Relaxed structures from a DFT study of these cases:
- an O vacancy with added F near the interface of amorphous SiO2 on amorphous InGaZnO4 (model 2)
- an O vacancy near the interface of amorphous SiO2 on amorphous InGaZnO4 (model 2)

They can include metastable forms and reference structures, such as a clean host or a free molecule. Learned potentials proposed many of the starting structures, and made any amorphous part.

A periodic cell (FGa20In20O149Si35Zn20, net moment 1 μB), relaxed in r2SCAN:
245
Lattice="11 0 0 0 11 0 0 0 26.7144" pbc="T T T"
O 3.421 9.047 0.032
In 8.401 5.837 0.136
In 0.036 8.948 0.054
Zn 9.076 1.117 0.249
O 7.085 1.391 0.154
O 7.31 3.936 0.475
Zn 10.657 3.568 0.676
O 6.729 6.983 0.767
O 9.806 10.479 0.963
O 6.751 9.556 1.051
Ga 2.558 10.531 1.057
Zn 2.656 7.547 1.205
O 9.729 7.704 1.222
Zn 6.081 0.388 1.46
O 3.968 6.274 1.703
O 9.524 2.369 1.804
Zn 2.298 2.55 1.785
O 1.452 9.153 1.751
O 4.237 10.983 1.789
O 1.612 0.823 2.132
O 0.981 4.077 2.052
O 9.056 5.28 2.108
In 8.528 9.163 2.259
Zn 10.687 6.484 2.379
Zn 10.562 0.697 2.456
In 7.871 3.399 2.574
In 5.721 6.671 2.622
O 3.582 3.351 2.883
O 1.475 6.826 2.901
O 6.539 1.835 3.165
In 2.84 5.246 3.194
O 7.489 7.605 3.479
Ga 4.501 10.213 3.468
O 8.907 10.783 3.51
O 6.718 5.017 3.632
Ga 1.598 8.562 3.62
O 3.49 8.713 3.715
O 6.308 10.158 3.779
In 0.045 3.601 3.858
Ga 8.471 5.927 3.868
Zn 4.778 2.358 3.985
O 0.143 1.609 4.24
Zn 1.886 0.792 4.275
Ga 7.317 0.62 4.434
O 9.091 4.027 4.405
O 4.423 6.241 4.432
O 10.068 6.679 4.412
O 3.823 0.609 4.476
O 0.872 9.984 4.589
Zn 10.046 0.075 5.142
O 1.557 4.626 5.075
Zn 6.859 8.649 5.129
Ga 5.705 5.114 5.334
Ga 3.685 7.695 5.472
O 1.761 7.761 5.538
O 8.59 1.339 5.61
O 4.555 3.594 5.563
O 4.998 8.996 5.972
Ga 2.76 3.587 6.133
In 0.233 6.314 6.133
O 6.628 6.715 6.127
O 8.283 9.566 6.098
O 6.144 0.961 6.198
O 2.34 1.772 6.285
In 8.998 3.228 6.423
O 7.005 4.208 6.425
In 4.266 0.067 6.504
Ga 1.056 9.458 6.451
O 10.954 10.956 6.915
O 3.952 6.655 7.043
O 9.519 5.291 7.131
Zn 7.827 0.372 7.276
Zn 6.111 2.667 7.275
Ga 7.702 5.78 7.34
O 2.653 9.873 7.252
Ga 0.866 1.462 7.418
O 10.863 3.001 7.407
O 10.842 8.301 7.445
Zn 5.539 7.735 7.502
Ga 9.024 8.825 7.578
O 2.803 4.09 7.891
O 8.018 2.243 8.127
O 1.047 6.078 8.2
Ga 2.947 5.923 8.371
O 8.172 7.394 8.368
O 4.395 0.611 8.576
Zn 10.953 4.497 8.652
O 8.351 10.12 8.783
Zn 3.312 2.485 8.875
O 5.384 3.045 9.019
O 1.629 1.423 9.101
O 7.163 5.232 9.091
O 5.388 8.729 9.067
Ga 0.642 7.805 9.23
In 3.505 9.706 9.164
O 2.554 7.739 9.559
Ga 8.576 2.697 9.805
O 4.132 5.733 9.826
Ga 8.689 6.171 9.827
Ga 5.622 4.629 9.935
O 0.497 9.57 10.032
Zn 9.832 10.566 9.991
O 9.927 1.5 10.195
O 9.473 4.378 10.152
O 10.307 7.066 10.25
In 7.023 8.951 10.29
In 5.237 1.312 10.432
Ga 0.662 1.995 10.534
O 3.661 2.63 10.86
O 1.024 3.806 10.867
O 7.333 2.164 11.101
Ga 3.674 7.092 11.122
O 3.487 10.607 11.055
O 7.865 7.126 11.197
O 6.095 10.616 11.346
O 8.738 9.747 11.52
Ga 2.726 3.917 11.669
In 1.559 10.129 11.741
O 5.86 4.745 11.778
Zn 10.566 4.685 11.908
O 5.278 7.855 11.878
O 0.89 1.108 12.12
O 2.947 5.7 12.238
In 9.648 7.953 12.247
O 2.692 8.287 12.287
In 7.683 0.429 12.396
Zn 6.884 3.385 12.667
In 4.409 9.661 12.74
In 6.669 6.423 12.779
O 10.751 6.301 12.873
Zn 1.441 7.059 13.145
O 0.283 9.079 13.317
O 6.215 1.81 13.5
O 2.611 3.431 13.458
O 8.053 4.724 13.54
O 10.332 3.449 13.624
O 2.422 10.522 13.815
O 8.946 0.734 13.906
In 0.975 2.112 13.91
O 8.15 7.597 13.859
In 3.474 5.122 14.242
O 5.543 10.462 14.251
O 5.277 6.262 14.45
Si 1.121 9.876 14.491
Si 9.159 4.09 14.568
Si 5.624 0.984 14.769
O 0.157 0.089 15.031
O 2.154 6.522 15.071
Si 9.518 0 15.184
O 4.193 1.6 15.248
Si 8.152 8.132 15.379
O 8.975 9.507 15.403
O 8.298 3.051 15.483
O 9.841 5.038 15.724
Si 5.29 7.283 15.74
O 4.001 8.261 15.68
O 1.662 2.469 15.779
O 6.591 8.197 15.838
O 1.413 8.939 15.775
Si 2.486 7.776 16.049
O 6.604 1.141 16.077
Si 3.198 2.468 16.144
O 3.868 4.057 16.18
O 9.194 0.805 16.55
Si 7.977 1.868 16.523
O 8.835 7.249 16.543
Si 9.391 5.835 17.05
O 5.108 6.279 17.007
Si 4.653 4.801 17.446
O 2.463 7.476 17.634
O 3.262 2.036 17.702
O 5.916 3.93 17.865
O 8.266 5.071 17.933
O 7.942 2.431 18.048
O 10.589 6.15 18.105
O 0.871 0.82 18.378
Si 7.387 3.862 18.531
O 3.674 4.886 18.708
Si 2.108 1.845 18.793
O 10.093 9.745 19.072
Si 2.485 7.931 19.176
O 1.433 3.228 19.283
F 7.622 8.886 19.403
O 2.793 9.505 19.377
Si 10.951 0.075 19.463
Si 10.811 6.525 19.662
O 1.056 7.534 19.811
O 2.908 1.114 20.004
O 3.603 7.136 20.019
Si 9.066 8.919 20.009
O 9.791 1.085 20.054
O 7.333 3.937 20.148
Si 3.803 5.546 20.186
O 9.554 7.416 20.267
O 0.069 5.155 20.495
Si 2.54 10.632 20.517
Si 1.263 4.056 20.668
O 0.907 10.645 20.727
O 5.255 5.376 20.819
O 2.632 4.839 21.047
Si 6.498 4.54 21.411
O 8.813 9.932 21.394
Si 9.209 0.745 21.493
O 0.969 2.946 21.799
O 3.414 10.37 21.82
O 7.663 0.914 21.934
O 5.868 3.33 22.272
O 7.429 5.52 22.272
O 5.953 9.845 22.343
Si 7.438 10.384 22.509
O 10.179 1.198 22.65
Si 4.556 10.543 22.934
Si 0.301 2.297 23.111
O 5.013 1.054 23.262
O 8.254 7.84 23.314
O 9.764 5.828 23.501
Si 8.183 6.202 23.542
Si 5.372 2.601 23.61
O 10.57 3.453 23.924
O 8.131 10.264 23.938
O 1.34 1.51 24.061
O 4.007 3.249 24.227
O 3.964 9.824 24.225
O 1.197 5.534 24.322
Si 10.683 4.965 24.489
Si 8.822 8.851 24.481
O 6.549 2.756 24.722
O 3.268 7.285 24.736
O 10.373 8.96 24.785
O 7.564 5.803 24.943
Si 4.003 8.625 25.32
Si 2.197 6.236 25.397
O 5.591 8.375 25.501
Si 1.217 1.37 25.692
Si 3.591 3.47 25.782
O 8.121 8.458 25.878
O 10.205 4.943 26.049
O 3.053 4.964 26.012
O 10.797 1.918 26.215
O 1.567 10.885 26.19
O 2.394 2.433 26.292
Si 6.481 2.83 26.358
O 1.351 7.042 26.51
O 4.876 3.029 26.683
Si 6.701 8.379 26.651

A periodic cell (FGa20In20O149Si35Zn20, net moment 1 μB), relaxed in r2SCAN:
245
Lattice="11 0 0 0 11 0 0 0 26.7144" pbc="T T T"
In 8.396 5.856 0.138
In 0.039 9.005 0.079
O 3.496 9.06 0.142
Zn 9.024 1.121 0.243
O 7.018 1.453 0.15
O 7.242 3.985 0.505
Zn 10.682 3.527 0.619
O 6.697 7.011 0.743
O 6.825 9.603 0.981
O 9.781 10.507 0.981
Ga 2.567 10.533 1.118
O 9.726 7.735 1.232
Zn 2.674 7.565 1.27
Zn 6.082 0.393 1.459
O 3.961 6.23 1.681
O 4.245 0.022 1.827
O 9.512 2.383 1.767
Zn 2.316 2.551 1.758
O 1.447 9.174 1.811
O 0.985 4.062 2.014
O 1.613 0.842 2.149
O 9.055 5.3 2.099
In 8.524 9.177 2.274
Zn 10.556 0.716 2.45
Zn 10.692 6.509 2.368
In 7.867 3.41 2.564
In 5.714 6.652 2.598
O 3.577 3.335 2.895
O 1.477 6.821 2.923
O 6.551 1.841 3.175
In 2.839 5.232 3.193
O 7.475 7.606 3.463
Ga 4.513 10.211 3.488
O 8.914 10.792 3.525
O 6.721 5.02 3.627
Ga 1.596 8.566 3.649
O 3.5 8.705 3.707
In 0.046 3.611 3.824
O 6.325 10.157 3.76
Ga 8.472 5.938 3.858
Zn 4.784 2.348 3.989
O 0.134 1.623 4.231
Zn 1.887 0.811 4.287
Ga 7.327 0.623 4.438
O 9.098 4.036 4.391
O 4.425 6.236 4.42
O 10.062 6.698 4.41
O 3.828 0.603 4.495
O 0.883 9.997 4.616
Zn 10.06 0.084 5.145
O 1.554 4.624 5.066
Zn 6.865 8.644 5.12
Ga 5.708 5.113 5.327
Ga 3.693 7.688 5.464
O 1.769 7.764 5.545
O 8.6 1.343 5.616
O 4.558 3.594 5.563
O 5.004 8.994 5.96
Ga 2.759 3.588 6.126
In 0.234 6.316 6.124
O 6.633 6.715 6.12
O 8.282 9.563 6.095
O 6.155 0.955 6.194
O 2.329 1.776 6.274
In 9.009 3.235 6.413
O 7.012 4.208 6.415
In 4.28 0.058 6.512
Ga 1.059 9.466 6.468
O 10.95 10.96 6.931
O 3.962 6.649 7.035
O 9.524 5.295 7.126
Zn 7.841 0.376 7.276
Zn 6.122 2.666 7.267
Ga 7.706 5.78 7.332
O 2.662 9.872 7.261
Ga 0.865 1.468 7.419
O 10.864 3.005 7.413
O 10.846 8.301 7.445
Zn 5.546 7.734 7.494
Ga 9.028 8.824 7.572
O 2.806 4.086 7.886
O 8.025 2.248 8.122
O 1.055 6.077 8.191
Ga 2.956 5.92 8.363
O 8.177 7.394 8.365
O 4.405 0.607 8.577
Zn 10.963 4.5 8.653
O 8.358 10.118 8.779
Zn 3.324 2.482 8.867
O 5.393 3.041 9.011
O 1.642 1.42 9.094
O 7.171 5.23 9.083
O 5.397 8.727 9.059
Ga 0.651 7.798 9.226
In 3.514 9.701 9.168
O 2.564 7.731 9.554
Ga 8.586 2.693 9.799
O 4.141 5.724 9.819
Ga 8.697 6.166 9.819
Ga 5.632 4.624 9.928
O 0.507 9.562 10.03
Zn 9.844 10.56 9.984
O 9.936 1.494 10.185
O 9.479 4.375 10.15
O 10.318 7.055 10.246
In 7.035 8.945 10.278
In 5.253 1.311 10.428
Ga 0.671 1.987 10.524
O 3.671 2.623 10.851
O 1.029 3.798 10.862
O 7.345 2.16 11.098
Ga 3.681 7.082 11.115
O 3.494 10.6 11.056
O 7.874 7.12 11.189
O 6.107 10.609 11.334
O 8.75 9.739 11.512
Ga 2.734 3.908 11.657
In 1.567 10.115 11.74
O 5.875 4.733 11.771
Zn 10.571 4.682 11.903
O 5.286 7.844 11.868
O 0.892 1.093 12.108
O 2.954 5.69 12.229
In 9.655 7.945 12.241
O 2.701 8.274 12.282
In 7.694 0.418 12.388
Zn 6.901 3.379 12.668
In 4.42 9.648 12.732
In 6.677 6.414 12.768
O 10.757 6.294 12.873
Zn 1.449 7.049 13.142
O 0.296 9.062 13.319
O 2.617 3.417 13.444
O 6.225 1.798 13.491
O 10.336 3.454 13.622
O 8.058 4.723 13.555
O 8.154 7.586 13.849
O 2.434 10.505 13.81
O 8.967 0.72 13.892
In 0.967 2.107 13.886
In 3.481 5.106 14.229
O 5.566 10.443 14.237
O 5.285 6.244 14.437
Si 1.136 9.86 14.49
Si 9.167 4.087 14.577
Si 5.631 0.966 14.754
O 0.169 0.07 15.029
O 2.168 6.506 15.072
O 4.187 1.564 15.218
Si 9.531 10.98 15.171
Si 8.161 8.114 15.37
O 8.982 9.489 15.388
O 8.306 3.032 15.471
O 1.654 2.466 15.747
Si 5.303 7.254 15.734
O 4.021 8.24 15.679
O 9.85 5.014 15.755
O 6.602 8.171 15.841
O 1.434 8.925 15.776
Si 2.506 7.76 16.048
O 6.603 1.13 16.067
Si 3.192 2.441 16.105
O 3.89 4.016 16.148
O 9.196 0.78 16.536
Si 7.984 1.846 16.508
O 8.844 7.232 16.533
O 5.121 6.237 16.993
Si 9.381 5.824 17.07
Si 4.657 4.757 17.425
O 2.493 7.463 17.634
O 3.227 1.992 17.656
O 5.909 3.888 17.884
O 8.241 5.056 17.927
O 7.958 2.406 18.033
O 10.541 6.163 18.165
O 0.798 0.796 18.352
Si 7.393 3.825 18.528
Si 2.067 1.8 18.742
O 3.637 4.84 18.656
Si 2.542 7.902 19.179
O 9.908 9.78 19.229
O 1.407 3.185 19.25
O 2.957 9.448 19.409
Si 10.905 0.091 19.496
Si 10.857 6.516 19.705
O 1.084 7.559 19.795
O 2.91 1.084 19.933
O 3.604 7.046 20.029
O 7.368 3.883 20.144
Si 3.796 5.454 20.151
O 9.933 1.144 20.273
O 9.665 7.417 20.448
O 0.133 5.136 20.511
Si 2.577 10.609 20.479
Si 9.461 8.991 20.579
O 0.965 10.538 20.608
Si 1.274 3.976 20.658
O 5.26 5.273 20.738
O 2.663 4.724 21.037
F 7.751 9.069 20.991
Si 6.489 4.464 21.381
Si 9.413 0.639 21.719
O 7.774 0.554 21.754
O 0.983 2.843 21.771
O 9.792 9.996 21.81
O 3.271 10.46 21.899
O 5.865 3.25 22.241
O 7.334 5.489 22.269
O 5.712 9.82 22.349
Si 7.249 10.167 22.385
O 10.014 1.532 22.89
Si 4.409 10.592 23.012
Si 0.438 2.291 23.185
O 4.971 1.066 23.328
O 8.58 7.583 23.308
O 9.657 5.25 23.395
Si 8.218 5.992 23.532
Si 5.329 2.621 23.615
O 7.969 9.963 23.782
O 1.352 1.247 24.025
O 3.951 3.296 24.174
O 0.349 3.524 24.179
O 1.02 6.001 24.28
O 3.841 9.902 24.327
Si 8.873 8.729 24.433
Si 10.777 4.984 24.51
O 6.492 2.82 24.731
O 3.299 7.339 24.817
O 10.37 9.068 24.809
O 7.567 5.734 24.948
Si 2.127 6.372 25.405
Si 4.011 8.689 25.392
O 5.614 8.481 25.465
Si 1.2 1.274 25.67
Si 3.487 3.496 25.722
O 8.142 8.334 25.821
O 2.817 4.95 25.9
O 10.224 4.959 26.046
O 10.775 1.842 26.175
O 2.373 2.37 26.235
O 1.548 10.816 26.254
Si 6.404 2.899 26.367
O 4.791 3.143 26.645
O 1.35 7.144 26.586
Si 6.729 8.4 26.614

A periodic cell (FGa20In20O149Si35Zn20, charge -1), relaxed in r2SCAN:
245
Lattice="11 0 0 0 11 0 0 0 26.7144" pbc="T T T"
O 7.006 1.443 0.13
In 8.4 5.862 0.147
In 0.035 8.999 0.073
O 3.488 9.054 0.13
Zn 9.014 1.109 0.234
O 7.24 3.983 0.492
Zn 10.676 3.518 0.622
O 6.693 7.017 0.731
O 6.824 9.61 0.978
O 9.778 10.498 0.969
Ga 2.563 10.532 1.112
O 9.718 7.717 1.208
Zn 2.666 7.561 1.272
Zn 6.091 0.405 1.486
O 9.493 2.37 1.743
O 3.957 6.229 1.673
O 4.242 0.015 1.814
Zn 2.305 2.548 1.78
O 1.441 9.171 1.799
O 0.977 4.052 2.01
O 1.602 0.837 2.134
O 9.048 5.293 2.098
In 8.524 9.169 2.275
Zn 10.543 0.72 2.448
Zn 10.681 6.506 2.376
In 7.864 3.408 2.564
In 5.707 6.66 2.597
O 3.599 3.343 2.866
O 1.474 6.82 2.914
O 6.545 1.828 3.156
In 2.842 5.232 3.195
O 7.473 7.605 3.457
Ga 4.505 10.209 3.48
O 8.91 10.794 3.516
O 6.71 5.019 3.622
Ga 1.589 8.564 3.647
O 3.493 8.702 3.696
In 0.051 3.626 3.845
O 6.319 10.155 3.754
Ga 8.463 5.934 3.863
Zn 4.78 2.347 3.982
O 0.13 1.626 4.22
Zn 1.877 0.807 4.289
Ga 7.321 0.619 4.439
O 9.084 4.035 4.388
O 4.421 6.237 4.422
O 10.056 6.702 4.404
O 3.82 0.604 4.484
O 0.875 9.999 4.611
Zn 10.056 0.086 5.142
O 1.573 4.629 5.066
Zn 6.86 8.641 5.119
Ga 5.706 5.113 5.327
Ga 3.688 7.688 5.465
O 1.766 7.769 5.539
O 8.596 1.343 5.613
O 4.561 3.587 5.559
O 4.997 8.995 5.956
Ga 2.765 3.583 6.129
In 0.234 6.313 6.121
O 6.631 6.718 6.122
O 8.278 9.563 6.091
O 6.151 0.955 6.188
O 2.328 1.77 6.274
In 9.005 3.237 6.413
O 7.005 4.212 6.423
In 4.271 0.063 6.507
Ga 1.055 9.466 6.466
O 10.946 10.96 6.93
O 3.958 6.651 7.04
O 9.518 5.297 7.138
Zn 7.835 0.378 7.274
Zn 6.114 2.666 7.268
Ga 7.699 5.783 7.341
O 2.655 9.873 7.26
Ga 0.864 1.467 7.422
O 10.862 3.003 7.413
O 10.846 8.299 7.448
Zn 5.539 7.74 7.495
Ga 9.028 8.824 7.567
O 2.812 4.079 7.889
O 8.023 2.249 8.123
O 1.058 6.079 8.202
Ga 2.957 5.912 8.368
O 8.173 7.402 8.377
O 4.401 0.61 8.575
Zn 10.951 4.507 8.642
O 8.364 10.125 8.775
Zn 3.326 2.476 8.872
O 5.398 3.038 9.021
O 1.637 1.42 9.1
O 7.169 5.235 9.097
O 5.395 8.731 9.064
Ga 0.655 7.797 9.229
In 3.509 9.705 9.167
O 2.57 7.733 9.567
Ga 8.586 2.7 9.796
O 4.138 5.717 9.829
Ga 8.701 6.169 9.825
Ga 5.631 4.621 9.938
O 0.522 9.563 10.03
Zn 9.861 10.56 9.968
O 9.93 1.495 10.197
O 9.481 4.378 10.158
O 10.324 7.057 10.258
In 7.05 8.95 10.265
In 5.25 1.302 10.432
Ga 0.666 1.99 10.529
O 3.669 2.62 10.859
O 1.028 3.795 10.884
O 7.352 2.17 11.106
Ga 3.679 7.089 11.115
O 3.505 10.61 11.062
O 7.881 7.124 11.201
O 6.123 10.603 11.349
O 8.774 9.744 11.509
Ga 2.738 3.913 11.659
In 1.576 10.119 11.747
O 5.866 4.734 11.789
Zn 10.572 4.691 11.904
O 5.284 7.835 11.877
O 0.884 1.091 12.114
O 2.943 5.699 12.232
In 9.663 7.949 12.244
O 2.706 8.285 12.298
In 7.732 0.431 12.367
Zn 6.895 3.377 12.674
In 4.444 9.653 12.722
In 6.68 6.417 12.771
O 10.756 6.294 12.892
Zn 1.448 7.057 13.141
O 0.3 9.063 13.341
O 6.244 1.786 13.502
O 2.632 3.423 13.453
O 10.335 3.445 13.634
O 8.052 4.718 13.579
O 2.43 10.527 13.825
O 8.953 0.706 13.923
In 0.982 2.111 13.884
O 8.155 7.591 13.863
In 3.496 5.122 14.219
O 5.548 10.434 14.266
O 5.298 6.258 14.457
Si 1.141 9.869 14.503
Si 9.169 4.078 14.586
Si 5.638 0.96 14.76
O 0.17 0.071 15.054
O 2.177 6.512 15.082
O 4.2 1.579 15.22
Si 9.535 10.973 15.194
Si 8.166 8.112 15.384
O 9.001 9.477 15.425
O 8.314 3.028 15.497
O 4.029 8.247 15.712
O 1.66 2.473 15.754
O 9.861 5.004 15.765
Si 5.313 7.264 15.752
O 1.446 8.935 15.793
O 6.61 8.182 15.868
O 6.603 1.124 16.082
Si 3.201 2.453 16.101
Si 2.51 7.764 16.056
O 3.899 4.027 16.155
Si 7.984 1.836 16.521
O 8.838 7.217 16.547
O 9.195 0.77 16.563
O 5.137 6.245 17.014
Si 9.389 5.814 17.075
Si 4.665 4.763 17.429
O 2.487 7.456 17.644
O 3.237 1.998 17.654
O 5.914 3.893 17.895
O 8.26 5.042 17.945
O 7.952 2.393 18.049
O 10.553 6.162 18.166
O 0.803 0.797 18.341
Si 7.397 3.818 18.536
Si 2.071 1.804 18.729
O 3.641 4.843 18.66
O 1.408 3.187 19.241
Si 2.542 7.9 19.185
O 9.913 9.774 19.216
O 2.959 9.446 19.41
Si 10.906 0.09 19.481
Si 10.861 6.514 19.706
O 1.085 7.561 19.807
O 2.91 1.086 19.925
O 3.601 7.046 20.04
O 7.371 3.88 20.153
Si 3.798 5.453 20.154
O 9.93 1.142 20.254
O 9.663 7.415 20.441
O 0.137 5.134 20.512
Si 2.576 10.613 20.473
Si 9.46 8.989 20.566
O 0.965 10.542 20.598
Si 1.276 3.971 20.653
O 5.262 5.275 20.741
O 2.665 4.717 21.036
F 7.75 9.07 20.971
Si 6.489 4.462 21.385
O 7.768 0.553 21.728
Si 9.408 0.639 21.7
O 0.982 2.831 21.756
O 9.791 9.998 21.794
O 3.271 10.466 21.892
O 5.857 3.244 22.232
O 7.33 5.487 22.275
O 5.71 9.817 22.334
Si 7.246 10.17 22.373
O 10.004 1.534 22.87
Si 4.409 10.588 23.007
Si 0.432 2.286 23.174
O 4.979 1.059 23.322
O 8.563 7.595 23.295
O 9.66 5.27 23.387
Si 8.218 6.001 23.533
Si 5.328 2.618 23.612
O 7.973 9.977 23.765
O 1.342 1.24 24.009
O 3.947 3.289 24.161
O 0.34 3.527 24.154
O 1.027 5.995 24.267
O 3.836 9.894 24.314
Si 8.868 8.737 24.425
Si 10.777 4.986 24.504
O 6.494 2.825 24.718
O 3.305 7.333 24.802
O 10.37 9.063 24.791
O 7.573 5.745 24.949
Si 2.132 6.367 25.396
Si 4.01 8.684 25.386
O 5.614 8.489 25.456
Si 1.195 1.269 25.66
Si 3.482 3.487 25.713
O 8.134 8.356 25.809
O 2.821 4.945 25.884
O 10.225 4.953 26.036
O 10.767 1.837 26.152
O 2.367 2.365 26.211
O 1.548 10.81 26.238
Si 6.404 2.894 26.359
O 4.789 3.136 26.627
O 1.353 7.143 26.57
Si 6.725 8.409 26.612

A periodic cell (FGa20In20O149Si35Zn20, net moment 1 μB), relaxed in r2SCAN:
245
Lattice="11 0 0 0 11 0 0 0 26.7144" pbc="T T T"
In 8.393 5.821 0.119
In 10.963 9.021 0.084
O 6.965 1.476 0.157
O 3.469 9.008 0.231
Zn 8.988 1.157 0.254
Zn 10.687 3.513 0.623
O 7.197 3.992 0.577
O 6.687 6.945 0.747
O 6.739 9.516 0.935
Zn 5.867 0.225 1.017
O 9.702 10.533 0.997
Ga 2.498 10.507 1.129
Zn 2.599 7.52 1.267
O 9.674 7.781 1.279
Zn 2.316 2.54 1.725
O 3.931 6.219 1.699
O 4.188 0.057 1.801
O 9.505 2.407 1.811
O 1.371 9.172 1.837
O 0.992 4.063 2.012
O 9.062 5.324 2.113
O 1.587 0.845 2.168
In 8.445 9.228 2.268
Zn 10.674 6.566 2.368
Zn 10.53 0.717 2.458
In 7.862 3.442 2.602
In 5.694 6.656 2.589
O 3.501 3.309 2.962
O 1.461 6.824 2.95
In 2.817 5.228 3.203
O 6.57 1.988 3.351
O 7.441 7.64 3.46
Ga 4.534 10.259 3.462
O 8.911 10.811 3.546
O 6.727 5.069 3.65
Ga 1.592 8.586 3.655
O 3.499 8.755 3.707
In 0.027 3.604 3.789
O 6.335 10.188 3.762
Ga 8.465 5.988 3.851
Zn 4.788 2.389 4.019
Zn 1.89 0.835 4.278
O 0.133 1.638 4.26
Ga 7.334 0.667 4.435
O 9.121 4.078 4.416
O 4.415 6.259 4.418
O 10.04 6.752 4.433
O 3.833 0.623 4.493
O 0.887 10.017 4.633
O 1.515 4.637 5.075
Zn 6.86 8.683 5.117
Zn 10.06 0.093 5.159
Ga 5.704 5.144 5.336
Ga 3.694 7.716 5.452
O 1.767 7.777 5.546
O 8.609 1.351 5.645
O 4.537 3.646 5.588
O 5.005 9.012 5.962
Ga 2.739 3.615 6.133
In 0.223 6.333 6.122
O 6.633 6.733 6.126
O 8.287 9.57 6.099
O 6.157 0.964 6.227
O 2.337 1.798 6.282
In 9.02 3.251 6.417
O 7.016 4.225 6.411
In 4.282 0.075 6.508
Ga 1.063 9.486 6.472
O 10.957 10.975 6.946
O 3.96 6.669 7.023
O 9.532 5.313 7.124
Zn 7.845 0.389 7.285
Zn 6.135 2.682 7.263
Ga 7.714 5.792 7.326
O 2.669 9.884 7.26
Ga 0.87 1.486 7.422
O 10.872 3.024 7.424
O 10.848 8.32 7.444
Zn 5.548 7.747 7.485
Ga 9.029 8.836 7.575
O 2.78 4.112 7.894
O 8.033 2.272 8.124
O 1.055 6.101 8.177
Ga 2.957 5.95 8.356
O 8.183 7.403 8.363
O 4.405 0.62 8.576
Zn 0.01 4.503 8.678
O 8.363 10.13 8.779
Zn 3.325 2.508 8.868
O 5.381 3.062 8.993
O 5.407 8.739 9.046
O 1.653 1.438 9.093
O 7.183 5.234 9.073
Ga 0.655 7.818 9.221
In 3.528 9.714 9.163
O 2.567 7.748 9.541
Ga 8.6 2.707 9.796
O 4.151 5.75 9.802
Ga 8.711 6.17 9.811
Ga 5.637 4.641 9.912
O 0.51 9.579 10.026
Zn 9.842 10.575 9.991
O 9.495 4.386 10.144
O 9.953 1.51 10.178
O 10.326 7.068 10.232
In 7.034 8.94 10.284
In 5.258 1.329 10.419
Ga 0.685 2.007 10.526
O 1.048 3.828 10.821
O 3.683 2.645 10.853
O 3.504 10.608 11.045
O 7.344 2.159 11.067
Ga 3.698 7.091 11.115
O 7.887 7.123 11.176
O 6.11 10.62 11.296
O 8.749 9.735 11.5
Ga 2.742 3.931 11.661
O 5.882 4.748 11.745
In 1.576 10.139 11.73
O 5.31 7.864 11.843
Zn 10.592 4.685 11.909
O 0.921 1.122 12.104
O 2.985 5.707 12.231
In 9.674 7.95 12.238
O 2.718 8.288 12.268
In 7.677 0.41 12.386
Zn 6.901 3.384 12.633
In 4.415 9.648 12.734
O 10.802 6.311 12.849
In 6.7 6.416 12.759
Zn 1.474 7.084 13.185
O 0.322 9.078 13.3
O 6.237 1.801 13.445
O 2.589 3.46 13.44
O 8.084 4.719 13.473
O 10.341 3.432 13.573
O 8.994 0.706 13.842
O 8.192 7.58 13.828
O 2.455 10.526 13.779
In 0.984 2.111 13.909
O 5.605 10.454 14.185
In 3.481 5.131 14.253
O 5.313 6.248 14.403
Si 9.159 4.061 14.522
Si 1.159 9.887 14.473
Si 5.644 0.976 14.718
O 0.188 0.101 14.992
O 4.2 1.589 15.136
O 2.206 6.555 15.107
Si 9.546 10.99 15.143
O 8.27 3.009 15.385
Si 8.221 8.102 15.359
O 9.025 9.49 15.351
O 4.081 8.278 15.589
O 9.833 4.976 15.69
Si 5.343 7.267 15.701
O 1.703 2.463 15.758
O 6.66 8.155 15.817
O 1.477 8.966 15.751
O 6.603 1.125 16.031
Si 3.246 2.449 16.092
O 3.919 4.037 16.122
Si 2.576 7.835 16.058
O 9.202 0.804 16.491
Si 7.978 1.857 16.476
O 8.938 7.219 16.49
O 5.125 6.256 16.948
Si 9.394 5.776 17.026
Si 4.651 4.79 17.425
O 3.392 1.995 17.625
O 2.641 7.669 17.648
O 5.881 3.912 17.914
O 8.195 5.07 17.856
O 7.944 2.439 17.979
O 10.601 5.956 18.08
O 1.018 0.794 18.337
Si 7.382 3.844 18.52
O 3.603 4.923 18.622
Si 2.296 1.746 18.768
Si 2.587 7.886 19.245
O 10.627 9.586 19.231
O 1.632 3.112 19.3
Si 0.066 0.133 19.469
Si 10.879 6.291 19.638
O 1.245 7.146 19.718
O 2.725 9.421 19.694
O 3.197 1.001 19.896
O 9.783 0.977 20.011
O 3.764 7.103 20.018
O 7.402 3.878 20.137
Si 3.814 5.496 20.138
O 9.796 7.314 20.313
O 0.087 4.904 20.458
Si 1.357 3.913 20.675
O 5.265 5.186 20.688
Si 10.463 8.786 20.702
Si 2.589 10.715 20.662
O 1.014 0.05 20.819
O 2.662 4.812 21.037
F 7.371 8.841 21.302
Si 6.498 4.434 21.374
Si 9.306 0.498 21.503
O 9.693 9.899 21.645
O 7.69 0.434 21.688
O 1.132 2.803 21.816
O 3.2 10.592 22.112
O 5.874 3.222 22.255
O 7.28 5.481 22.289
Si 7.186 10.017 22.34
O 9.992 1.455 22.619
O 5.615 9.936 22.601
Si 0.373 2.17 23.09
Si 4.351 10.692 23.214
O 9.585 5.125 23.386
O 8.675 7.502 23.364
Si 8.198 5.956 23.536
O 4.832 1.181 23.582
Si 5.305 2.715 23.664
O 7.952 9.915 23.765
O 1.235 1.144 24.022
O 0.22 3.378 24.138
O 3.959 3.489 24.198
O 0.959 5.885 24.296
Si 8.859 8.723 24.408
Si 10.713 4.854 24.479
O 3.767 9.975 24.524
O 6.471 2.931 24.78
O 10.341 9.102 24.84
O 3.163 7.352 24.853
O 7.535 5.705 24.959
Si 2.017 6.344 25.43
Si 3.933 8.662 25.445
O 5.527 8.364 25.476
Si 1.149 1.25 25.651
Si 3.44 3.533 25.732
O 8.117 8.286 25.807
O 10.183 4.877 26.035
O 2.733 4.958 25.997
O 10.751 1.824 26.233
O 2.342 2.357 26.191
O 1.497 10.803 26.283
Si 6.35 2.945 26.401
O 1.237 7.119 26.615
Si 6.695 8.298 26.563
O 4.729 3.147 26.683
